Relaxed point defects in GeSi3Cd8O16 (C222)

Each is one defect in a periodic cell, named by the atoms that it adds and removes. Nearby atoms may have rearranged, and its site needn't be the most stable one. Unless it was free, the lattice is the bulk crystal's, which may come from another functional.

Ge in place of one O atom (Cd24Ge4O47Si9, charge +2), loosely relaxed in r2SCAN:
84
Lattice="0 0 9.877 -9.0888 -5.9428 0 9.0888 -5.9428 0" pbc="T T T"
Ge -2.993 -5.924 0.044
Ge -0.001 -11.56 0.166
Cd 2.256 -8.655 0.178
Cd 4.409 -2.953 0.587
Cd -1.362 -2.884 0.741
O 1.89 -6.73 1.061
O -3.919 -6.903 1.196
O -2.016 -4.977 1.169
O 3.987 -5.038 1.151
O -2.714 -9.774 1.335
O -0.926 -0.759 1.277
O 5.538 -8.116 1.393
O -5.357 -3.983 1.427
O 0.656 -3.886 1.387
O -0.738 -8.167 1.48
O 2.383 -2.034 1.498
Cd 6.008 -5.987 1.84
Ge 0.585 -9.54 1.907
Cd -5.941 -6.014 1.912
Cd -0.065 -5.955 1.857
Si -1.846 -8.995 2.422
Si -4.464 -3.038 2.451
Si 1.521 -3.032 2.48
Cd 3.004 -5.978 3.12
O -0.743 -10.042 3.151
Cd -3.041 -5.999 3.235
O 3.672 -8.048 3.407
O -3.599 -3.892 3.54
O 2.49 -3.89 3.474
Cd -0.135 -0.284 3.477
O -2.537 -8.174 3.609
O 0.516 -2.31 3.558
O 0.887 -6.905 3.884
O -5.14 -6.835 3.946
O -7.138 -5.179 3.87
O -0.991 -5.17 3.916
O 5.141 -5.103 3.888
O 6.891 -6.983 3.97
Cd 1.711 -8.906 4.318
Cd 4.454 -3.026 4.315
Cd -1.548 -3.106 4.364
Si -6.116 -5.964 4.935
Si -0.024 -6.027 4.929
Si 6.029 -5.984 4.938
Cd -4.509 -2.952 5.592
Cd 1.489 -3.008 5.612
Cd -1.596 -8.923 5.685
O 0.924 -5.125 5.913
O 7.05 -5.106 5.873
O -5.185 -5.021 5.891
O -0.976 -6.855 5.97
O -7.038 -6.824 5.974
O 5.072 -6.783 6.007
O 0.528 -9.758 6.257
O 2.459 -8.036 6.293
O 3.556 -3.805 6.331
O -3.639 -8.011 6.421
O -0.512 -2.101 6.403
O -2.472 -3.795 6.47
Cd -3.039 -5.923 6.735
Cd 3.005 -5.928 6.685
Cd 0.011 -11.868 6.862
Si 1.479 -8.905 7.283
Si 4.476 -2.958 7.393
Si -1.459 -2.931 7.439
Cd -6.044 -5.951 7.992
Cd 0.028 -5.907 8.009
Cd 6.016 -5.909 8.004
O 2.415 -9.835 8.263
O -5.525 -8.028 8.444
O 0.623 -8.019 8.361
O 5.368 -3.88 8.404
O -0.583 -3.828 8.488
O -2.31 -1.969 8.464
O 2.079 -4.902 8.642
O -1.076 -10.942 8.73
O 3.889 -6.961 8.806
O -1.981 -6.809 8.77
O -4.032 -5.061 8.765
O 1.035 -0.682 8.965
Cd -1.58 -8.887 9.086
Cd -4.179 -2.953 9.131
Cd 1.443 -2.837 9.217
Ge 2.971 -5.827 9.841

Ge in place of one O atom (Cd24Ge4O47Si9, charge +4), loosely relaxed in r2SCAN:
84
Lattice="0 0 9.877 -9.0888 -5.9428 0 9.0888 -5.9428 0" pbc="T T T"
Ge -9.063 -5.947 0.024
Ge -2.963 -6.029 0.052
Cd 4.567 -3.071 0.578
Cd 1.437 -8.976 0.722
Cd -1.417 -3.012 0.715
O 4.158 -5.22 0.867
O -1.018 -0.925 1.106
O 1.019 -11.038 1.227
O -3.967 -6.965 1.158
O 2.009 -6.871 1.206
O -2.051 -5.043 1.201
O -2.415 -9.84 1.375
O 5.463 -8.108 1.441
O 0.646 -3.896 1.404
O 2.472 -2.124 1.388
O -0.597 -8.031 1.477
O -5.547 -3.885 1.584
Cd -5.98 -6.019 1.739
Cd 6.084 -5.996 1.832
Cd -0.023 -5.931 1.906
Si -1.574 -8.933 2.442
Si 1.54 -2.977 2.429
Si -4.536 -2.998 2.522
Cd 3.124 -5.893 3.096
Cd 8.986 -5.977 3.182
Cd -3 -5.94 3.186
O -0.589 -9.763 3.488
Cd 1.482 -8.782 3.542
O -2.546 -8.088 3.464
O 3.626 -8.017 3.528
O 2.497 -3.828 3.458
O 0.588 -2.11 3.453
O -3.601 -3.843 3.571
O 6.933 -6.89 3.929
O 1.028 -6.741 3.908
O -5.174 -6.617 3.892
O 5.169 -5.009 3.87
O -0.972 -5.123 4.024
Cd -4.615 -8.837 4.194
O -7.258 -4.902 4.312
Cd -1.48 -3.011 4.26
Si 6.057 -5.911 4.901
Si -6.147 -5.975 4.977
Si 0.028 -6.008 4.968
Cd -1.693 -8.897 5.49
Cd 1.465 -3.027 5.519
Cd -4.411 -2.905 5.529
O 7.102 -5.086 5.889
O -0.836 -6.967 5.976
O -6.986 -6.936 5.969
O 5.037 -6.688 5.963
O 0.956 -5.119 5.997
O -5.554 -4.86 6.102
Ge 1.711 -10.116 6.227
O -3.665 -7.905 6.325
O 3.612 -3.717 6.252
O -0.632 -2.21 6.342
O 2.365 -8.326 6.356
O -2.58 -3.874 6.447
Cd 3.046 -5.772 6.489
Cd -2.878 -5.972 6.799
Cd -0.055 -0.182 6.782
Si -4.543 -8.866 7.334
Si -1.599 -2.98 7.42
Si 2.226 -8.282 8.016
Cd -0.011 -5.871 8.036
Cd 6.137 -5.867 7.967
Cd -5.985 -6.031 8.236
O 5.526 -3.85 8.274
O -2.516 -1.995 8.375
O -5.439 -8.105 8.47
O -0.709 -3.828 8.5
O 2.584 -9.757 8.567
O 0.786 -7.875 8.57
O 3.447 -7.265 8.57
O 2.082 -5.019 8.629
O -0.877 -10.936 8.702
O -1.936 -6.882 8.767
O -3.989 -5.136 8.782
O 1.04 -0.906 8.757
Cd -1.492 -8.932 9.221
Cd 1.525 -2.983 9.206
Cd -4.29 -3.079 9.382
Ge 2.891 -6.004 9.833

Ge in place of one O atom (Cd24Ge4O47Si9, charge -2), loosely relaxed in r2SCAN:
84
Lattice="0 0 9.877 -9.0888 -5.9428 0 9.0888 -5.9428 0" pbc="T T T"
Cd 1.297 -8.533 0.557
Cd -1.606 -2.957 0.594
Cd 4.579 -3.047 0.597
O -1.045 -0.974 1.014
O -3.898 -6.969 1.098
O 1.965 -6.595 1.143
O 4.138 -5.098 1.102
O -2.034 -5.006 1.1
O -4.809 -4.138 1.37
O 2.546 -2.342 1.449
Ge 1.236 -10.681 1.539
O -2.455 -9.729 1.472
O 5.447 -7.887 1.45
O -0.84 -7.807 1.502
O 0.507 -3.793 1.467
Cd -5.894 -6.157 1.691
Cd 6.186 -5.888 1.839
Cd -0.053 -5.833 1.926
Si -4.4 -2.999 2.429
Si -1.674 -8.757 2.539
Si 1.522 -3.048 2.508
Cd 3.095 -6.04 3.127
Cd -3.116 -5.823 3.145
O 3.515 -8.221 3.326
Cd 8.994 -5.953 3.305
O -2.718 -7.934 3.507
O 2.415 -3.967 3.537
O -3.451 -3.691 3.588
O 0.643 -2.15 3.569
O -0.782 -9.55 3.656
O 0.954 -6.802 3.93
O 7.002 -6.811 3.94
O -5.313 -6.745 3.864
O -0.954 -5.073 3.941
O 5.099 -5.065 3.903
Cd 1.428 -8.972 4.095
Cd -1.438 -2.954 4.322
Cd 4.435 -2.944 4.281
O -7.384 -5.13 4.64
Si -0.011 -5.961 4.939
Si 6.019 -5.947 4.927
Si -6.108 -6.01 5.099
Cd -4.591 -3.017 5.555
Cd 1.492 -3.006 5.63
Cd -1.615 -8.903 5.659
O 5.044 -6.858 5.875
O -5.015 -5.119 5.924
O -0.971 -6.804 5.952
O 0.912 -5.078 5.97
O 6.936 -5.103 5.97
O 2.404 -8.069 6.164
O -6.727 -7.061 6.18
O -2.411 -3.847 6.33
O -3.652 -8.057 6.378
O 3.6 -3.883 6.36
O -0.602 -2.035 6.377
O 0.338 -9.638 6.591
Cd 0.056 -11.806 6.688
Cd -3.026 -5.953 6.692
Cd 2.988 -5.984 6.671
Si 1.536 -8.834 7.329
Si 4.497 -2.989 7.401
Si -1.545 -2.943 7.376
Cd 6.01 -5.989 7.995
Cd -0.015 -5.846 8.007
O 2.535 -9.756 8.22
Cd -6.101 -5.959 8.183
O 0.85 -7.788 8.395
O 5.431 -3.89 8.405
O -0.613 -3.795 8.423
O -2.556 -2.142 8.378
O -5.458 -8.068 8.489
O -1.135 -11.019 8.692
O -1.955 -6.897 8.727
O 3.938 -6.882 8.687
O -3.975 -5.111 8.663
O 2.086 -4.907 8.692
O 0.889 -0.903 8.652
Cd -1.551 -8.974 9.242
Cd -4.629 -3.037 9.25
Cd 1.464 -2.895 9.283
Ge -2.987 -5.972 9.849
Ge 3.045 -5.861 9.828
Ge -0.018 -11.797 9.87

Ge in place of one O atom (Cd24Ge4O47Si9, charge +3, atomic moments summing to 0.7 μB), relaxed in r2SCAN:
84
Lattice="0 0 9.877 -9.0888 -5.9428 0 9.0888 -5.9428 0" pbc="T T T"
Ge -2.994 -5.924 0.047
Ge -0.058 -11.691 0.069
Cd 2.266 -8.681 0.144
Cd 4.403 -2.964 0.588
Cd -1.364 -2.908 0.771
O 1.904 -6.778 1.081
O 3.992 -5.047 1.142
O -3.908 -6.924 1.191
O -2.016 -4.997 1.187
O -2.68 -9.774 1.315
O -0.899 -0.729 1.32
O 5.563 -8.118 1.415
O -5.384 -3.956 1.444
O 0.653 -3.875 1.383
O -0.688 -8.194 1.509
O 2.369 -2.014 1.485
Ge 0.554 -9.595 1.845
Cd -5.91 -6.013 1.892
Cd 5.99 -5.982 1.864
Cd -0.046 -5.943 1.857
Si -1.858 -8.987 2.431
Si -4.468 -3.026 2.466
Si 1.519 -3.015 2.474
O -0.712 -10.035 3.129
Cd 3.003 -5.964 3.136
Cd -3.034 -5.987 3.238
O 3.662 -8.034 3.414
O 2.494 -3.876 3.459
O -2.537 -8.17 3.615
O -3.607 -3.883 3.553
O 0.507 -2.31 3.555
Cd -0.108 -0.277 3.566
O 0.876 -6.924 3.88
O -5.142 -6.812 3.928
O -0.983 -5.166 3.911
O -7.128 -5.124 3.85
O 5.147 -5.086 3.885
O 6.901 -6.968 3.975
Cd 1.718 -8.888 4.346
Cd 4.444 -3.008 4.315
Cd -1.556 -3.105 4.381
Si -0.026 -6.029 4.927
Si 6.025 -5.973 4.938
Si -6.11 -5.935 4.915
Cd 4.579 -8.886 5.607
Cd 1.496 -3.009 5.606
Cd -1.627 -8.904 5.706
O -7.052 -6.802 5.93
O 0.93 -5.129 5.903
O 7.045 -5.099 5.879
O -5.182 -5.011 5.89
O -0.983 -6.843 5.973
O 5.061 -6.772 6
O 0.492 -9.743 6.235
O 2.45 -8.053 6.325
O 3.558 -3.81 6.329
O -3.66 -7.987 6.42
O -0.495 -2.091 6.412
O -2.475 -3.763 6.504
Cd -3.03 -5.9 6.737
Cd 2.992 -5.934 6.681
Cd 0.015 -11.855 6.794
Si 1.444 -8.923 7.289
Si 4.472 -2.956 7.387
Si -1.439 -2.908 7.461
Cd -6.015 -5.964 7.956
Cd 0.027 -5.909 8.004
Cd 5.982 -5.907 7.985
O 2.336 -9.9 8.261
O -5.539 -8.039 8.443
O 0.595 -8.036 8.375
O 5.386 -3.869 8.395
O -0.57 -3.819 8.504
O -2.261 -1.926 8.499
O 2.08 -4.954 8.647
O -1.069 -10.927 8.717
O 3.897 -6.996 8.816
O -1.981 -6.791 8.763
O -4.042 -5.05 8.786
O 1.046 -0.724 8.936
Cd -1.605 -8.868 9.075
Cd -4.137 -2.947 9.148
Cd 1.469 -2.893 9.215
Ge 2.976 -5.866 9.852

Ge in place of one O atom (Cd24Ge4O47Si9, charge -1, atomic moments summing to 0.7 μB), loosely relaxed in r2SCAN:
84
Lattice="0 0 9.877 -9.0888 -5.9428 0 9.0888 -5.9428 0" pbc="T T T"
Ge -2.986 -5.959 0.016
Cd 1.156 -8.412 0.5
Cd 4.558 -3.023 0.597
Cd -1.575 -2.905 0.624
O 1.945 -6.555 1.141
O 4.122 -5.079 1.108
O -2.063 -4.966 1.14
O -1.005 -0.882 1.108
O -3.89 -6.961 1.155
O -2.443 -9.745 1.397
O -4.957 -4.116 1.4
O 0.512 -3.75 1.449
Ge 1.341 -10.587 1.459
O 5.499 -7.959 1.47
O -0.877 -7.757 1.495
O 2.535 -2.27 1.462
Cd 6.127 -5.902 1.842
Cd -5.859 -6.161 1.878
Cd -0.063 -5.784 1.929
Si -1.648 -8.805 2.479
Si -4.412 -3.023 2.456
Si 1.523 -3.019 2.505
Cd 3.072 -6.027 3.132
Cd -3.039 -5.9 3.199
Cd 9.035 -5.976 3.285
O 3.562 -8.174 3.366
O -0.693 -9.676 3.491
O -2.642 -8.042 3.546
O 2.409 -3.952 3.52
O -3.489 -3.772 3.599
O 0.641 -2.131 3.571
O 0.933 -6.815 3.922
O 7.012 -6.824 3.93
O 5.104 -5.091 3.892
O -5.224 -6.798 3.951
O -0.945 -5.057 3.95
Cd 1.477 -8.94 4.129
Cd -1.475 -2.96 4.34
Cd 4.455 -2.995 4.3
O -7.266 -5.115 4.419
Si -0.013 -5.967 4.943
Si 6.038 -5.955 4.92
Si -6.1 -6 5.094
Cd -1.571 -8.918 5.575
Cd -4.567 -3.025 5.574
Cd 1.477 -3.006 5.63
O 5.083 -6.853 5.903
O -0.987 -6.821 5.933
O 6.961 -5.079 5.933
O -5.054 -5.125 5.992
O 0.916 -5.09 5.97
O 2.452 -8.079 6.186
O -6.862 -6.985 6.15
O 3.575 -3.861 6.345
O -3.628 -8.077 6.4
O -2.434 -3.862 6.371
O -0.622 -2.057 6.394
O 0.415 -9.688 6.468
Cd 0.036 -11.839 6.7
Cd -3.037 -5.97 6.729
Cd 2.999 -5.982 6.674
Si 1.54 -8.862 7.304
Si -1.557 -2.955 7.408
Si 4.49 -2.996 7.397
Cd 5.991 -6.01 7.977
Cd -0.02 -5.833 7.997
Cd -6.083 -5.953 8.144
O 2.483 -9.769 8.269
O 0.775 -7.814 8.312
O 5.385 -3.928 8.405
O -2.543 -2.138 8.425
O -5.463 -8.058 8.476
O -0.614 -3.798 8.452
O -1.145 -11.021 8.644
O 3.924 -6.9 8.707
O -3.998 -5.113 8.714
O 2.091 -4.904 8.677
O 0.912 -0.888 8.692
O -1.964 -6.875 8.753
Cd -1.639 -8.978 9.149
Cd -4.642 -3.043 9.274
Cd 1.469 -2.898 9.269
Ge -0.038 -11.769 9.844
Ge 3.043 -5.848 9.825

Ge in place of one Cd atom (Cd23Ge4O48Si9, charge +2), loosely relaxed in r2SCAN:
84
Lattice="0 0 9.877 -9.0888 -5.9428 0 9.0888 -5.9428 0" pbc="T T T"
Cd 1.535 -8.986 0.735
Cd 4.546 -2.972 0.681
Cd -1.533 -2.901 0.735
O -3.836 -6.877 1.042
O 3.839 -5.01 1.042
O 1.048 -11.036 1.139
O 1.979 -6.932 1.147
O -1.977 -4.956 1.146
O -1.047 -0.85 1.14
O -0.627 -8.048 1.421
O 5.406 -7.978 1.366
O -5.406 -3.91 1.367
O 0.629 -3.84 1.421
O -2.503 -9.772 1.517
O 2.504 -2.116 1.516
Cd -5.987 -5.976 1.862
Cd 0.001 -5.944 1.872
Cd 5.987 -5.912 1.862
Si -4.544 -2.972 2.404
Si -1.523 -8.9 2.51
Si 1.525 -2.988 2.51
Cd 3.024 -5.959 3.122
Cd -3.024 -5.928 3.121
Cd 0 -0.001 3.154
O 3.572 -8.072 3.423
O -3.57 -3.816 3.423
O -0.563 -9.777 3.506
O 0.564 -2.11 3.505
O -2.393 -7.995 3.584
O 2.394 -3.892 3.584
O 6.999 -6.802 3.896
O -6.999 -5.086 3.895
O -5.096 -6.822 3.969
O 0.91 -6.835 4.008
O -0.91 -5.054 4.009
O 5.097 -5.065 3.968
Cd 1.51 -8.946 4.254
Cd 4.546 -2.972 4.321
Cd -1.508 -2.942 4.254
Si -6.09 -5.946 4.946
Si 6.09 -5.941 4.946
Si 0.001 -5.944 5.005
Cd -4.544 -2.972 5.468
Cd -1.526 -8.897 5.626
Cd 1.528 -2.992 5.627
O -7.047 -6.806 5.962
O 5.197 -6.843 5.984
O 7.049 -5.082 5.961
O -5.197 -5.044 5.983
O -0.937 -6.69 6.18
O 0.939 -5.199 6.179
O 2.55 -8.08 6.254
O -2.55 -3.807 6.254
O 0.502 -9.663 6.426
O -3.579 -8.046 6.439
O 3.582 -3.841 6.439
O -0.5 -2.226 6.426
Cd 3.154 -5.986 6.626
Cd -3.154 -5.9 6.624
Cd 0.001 -0.002 6.696
Si 1.538 -8.775 7.326
Si -1.536 -3.113 7.326
Si 4.546 -2.972 7.451
Ge 0.001 -5.943 7.802
Cd 6.11 -5.995 8.047
Cd -6.109 -5.893 8.047
O 0.733 -7.589 8.178
O -0.734 -4.299 8.179
O 2.315 -9.652 8.476
O -5.48 -8.027 8.468
O 5.481 -3.861 8.469
O -2.313 -2.234 8.476
O -0.97 -10.927 8.742
O 3.956 -6.808 8.674
O -3.953 -5.081 8.672
O 0.972 -0.961 8.743
O -1.629 -6.708 8.753
O 1.634 -5.181 8.753
Cd -4.543 -2.973 9.175
Cd -1.583 -8.897 9.294
Cd 1.585 -2.992 9.293
Ge 2.864 -6 9.816
Ge -2.862 -5.889 9.814
Ge 0 -0.001 9.875

One Cd vacancy (Cd63Ge8O128Si24, charge -2), loosely relaxed in r2SCAN:
223
Lattice="0 11.8856 9.877 0 11.8856 -9.877 -12.1184 0 9.877" pbc="T T T"
Cd -0.009 11.932 -6.759
O -0.589 14.066 -6.374
O -2.081 11.025 -5.949
Cd -1.507 8.934 -5.592
Si -3.036 11.887 -4.934
Cd -1.511 14.866 -4.277
O -3.97 11.003 -3.917
O -2.097 12.763 -3.919
O -0.951 16.974 -3.922
O -2.463 8.059 -3.5
O -0.574 9.786 -3.506
O -5.489 14.006 -3.495
O -3.595 15.722 -3.478
Cd -6.059 11.891 -3.15
Si -1.518 8.924 -2.474
Si -4.553 14.871 -2.454
Cd -0.001 5.971 -1.882
Cd -9.087 11.857 -1.882
Cd -3.043 11.89 -1.856
Cd -0.001 17.828 -1.863
O -0.599 8.042 -1.444
O -2.427 9.812 -1.437
O -3.638 13.966 -1.432
O -5.447 15.758 -1.419
O -0.608 19.913 -1.439
O -2.027 5.016 -1.155
O -7.061 12.812 -1.155
O -0.995 12.8 -1.153
O -4.016 6.852 -1.132
O -5.073 10.976 -1.133
O -2.026 16.925 -1.14
Cd -4.544 8.914 -0.633
Cd -1.541 14.856 -0.646
Cd -1.165 3.045 -0.501
Cd -7.924 14.783 -0.5
Ge -3.004 5.928 0.002
Ge -12.071 11.93 0.032
Ge -6.084 11.901 0.002
Ge -0.003 11.888 -0.007
Ge -3.034 17.829 0
Cd -7.571 8.904 0.645
Cd -1.516 8.924 0.645
Cd -4.63 14.872 0.621
Cd -1.512 20.812 0.636
O -4.026 5.036 1.145
O -8.085 6.841 1.143
O -2.049 6.883 1.144
O -7.038 10.946 1.144
O -1.003 10.988 1.143
O -5.062 12.792 1.145
O -2.038 18.754 1.136
O -1.022 22.864 1.1
O -11.105 12.781 1.208
O -4.011 16.914 1.153
O -5.455 8.024 1.445
O -9.676 9.771 1.424
O -3.634 9.805 1.445
O -2.439 13.979 1.429
O -0.604 15.743 1.422
O -5.447 19.909 1.436
O -3.641 21.692 1.436
O -2.45 2.062 1.489
O -0.911 4.062 1.501
O -8.177 13.767 1.501
O -6.638 15.767 1.489
Cd -9.149 11.884 1.834
Cd -0.007 17.825 1.843
Cd -6.046 5.931 1.868
Cd -3.042 11.898 1.868
Cd -6.061 17.837 1.86
Si -1.604 3.016 2.516
Si -10.608 8.913 2.464
Si -4.544 8.915 2.479
Si -7.484 14.813 2.516
Si -1.517 14.856 2.46
Si -4.544 20.8 2.472
Cd -9.079 17.782 3.118
Cd -9.091 5.943 3.171
Cd -3.004 5.927 3.151
Cd -6.084 11.901 3.151
Cd -3.026 17.833 3.168
O -9.667 8.05 3.498
O -3.6 8.046 3.505
O -11.548 9.791 3.484
O -5.488 9.783 3.505
O -0.565 13.992 3.48
O -8.499 15.649 3.503
O -2.444 15.724 3.501
O -3.592 19.947 3.502
O -5.496 21.653 3.502
O -2.574 3.795 3.596
O -6.514 14.034 3.596
O -3.999 0.858 3.937
O -5.135 5.082 3.928
O -7.015 6.828 3.933
O -0.93 6.827 3.92
O -8.158 11.002 3.92
O -2.074 11.001 3.932
O -3.954 12.746 3.929
O -5.089 16.971 3.937
O -7.007 18.689 3.928
O -0.94 18.731 3.896
O -10.053 12.745 3.956
O -11.153 16.97 3.956
Cd -10.603 14.857 4.14
Cd -4.591 2.967 4.319
Cd -7.575 8.92 4.293
Cd -1.514 8.909 4.293
Cd -4.496 14.862 4.319
Cd -7.581 20.781 4.285
Si -6.071 5.953 4.948
Si -9.092 11.874 4.943
Si -3.017 11.876 4.948
Si -6.052 17.827 4.943
Si -0.013 17.842 4.913
Cd -7.587 2.966 5.611
Cd -10.604 8.913 5.572
Cd -4.544 8.914 5.583
Cd -7.577 14.848 5.601
Cd -1.5 14.862 5.611
Cd -4.544 20.8 5.584
O -8.107 0.845 5.909
O -11.185 6.824 5.929
O -0.981 16.983 5.909
O -7.01 5.072 5.959
O -5.132 6.827 5.964
O -10.024 10.994 5.967
O -3.956 11.001 5.965
O -8.137 12.74 5.955
O -2.078 12.756 5.959
O -6.99 16.95 5.959
O -11.182 18.72 5.967
O -5.118 18.71 5.96
O -9.646 3.827 6.303
O -8.523 8.044 6.378
O -2.46 8.055 6.376
O -6.628 9.773 6.375
O -0.566 9.784 6.378
O -11.554 13.997 6.357
O -5.493 13.991 6.4
O -9.652 15.717 6.357
O -3.599 15.707 6.381
O -8.514 19.928 6.372
O -6.625 21.655 6.376
Cd -9.104 5.927 6.735
Cd -3.048 5.946 6.709
Cd -12.117 11.895 6.691
Cd -6.04 11.882 6.709
Cd -9.09 17.819 6.692
Cd -3.029 17.823 6.727
Si -10.603 2.971 7.348
Si -7.573 8.907 7.402
Si -1.515 8.921 7.402
Si -4.534 14.842 7.423
Si -10.603 14.857 7.377
Si -7.57 20.789 7.403
Cd -9.087 11.885 8.013
Cd -6.045 17.823 8.021
Cd -6.102 5.914 8.054
Cd -2.986 11.913 8.054
O -9.705 2.014 8.29
O -11.503 3.928 8.289
O -6.654 8.022 8.431
O -8.479 9.8 8.439
O -2.433 9.806 8.431
O -9.691 13.971 8.42
O -11.515 15.742 8.42
O -5.45 15.747 8.445
O -6.661 19.901 8.439
O -8.488 21.672 8.434
O -3.639 13.955 8.457
O -10.071 6.853 8.732
O -4.033 6.851 8.733
O -11.127 10.968 8.731
O -5.056 10.976 8.733
O -7.062 12.787 8.737
O -8.093 16.913 8.724
O -10.08 18.745 8.731
O -11.135 22.86 8.731
O -8.13 4.993 8.753
O -0.958 12.835 8.752
Cd -10.594 8.908 9.234
Cd -4.544 8.914 9.226
Cd -7.547 14.857 9.231
Cd -10.612 20.806 9.233
Ge -9.135 5.898 9.91
Ge -6.054 11.884 9.877
Ge -9.085 17.825 9.87
Cd -7.576 8.902 10.513
Cd -4.458 14.842 10.497
Cd -10.603 14.857 10.489
O -8.065 6.851 10.977
O -7.05 10.96 11.014
O -11.119 12.8 11.008
O -5.077 12.8 11.03
O -10.087 16.914 11.008
O -10.101 5.05 11.087
O -11.531 8.059 11.302
O -9.687 9.809 11.31
O -8.485 13.972 11.299
O -6.65 15.736 11.305
O -11.52 19.906 11.31
Cd -12.057 5.945 11.711
Cd -9.082 11.889 11.721
Cd -3.026 11.878 11.737
Si -10.599 8.916 12.341
Si -7.571 14.858 12.337
Cd -12.116 11.886 13.048
Cd -6.062 11.882 13.045
O -9.658 8.038 13.361
O -11.539 9.78 13.376
O -6.644 13.991 13.378
O -8.523 15.722 13.358
O -8.148 10.984 13.773
O -10.013 12.753 13.776
O -11.193 16.961 13.775
Cd -10.603 14.857 14.136
Si -12.115 5.955 14.821
Si -9.075 11.872 14.79
Cd -10.603 8.916 15.449
O -10.021 11.003 15.806
O -11.559 14 16.179
Cd -12.102 11.901 16.611
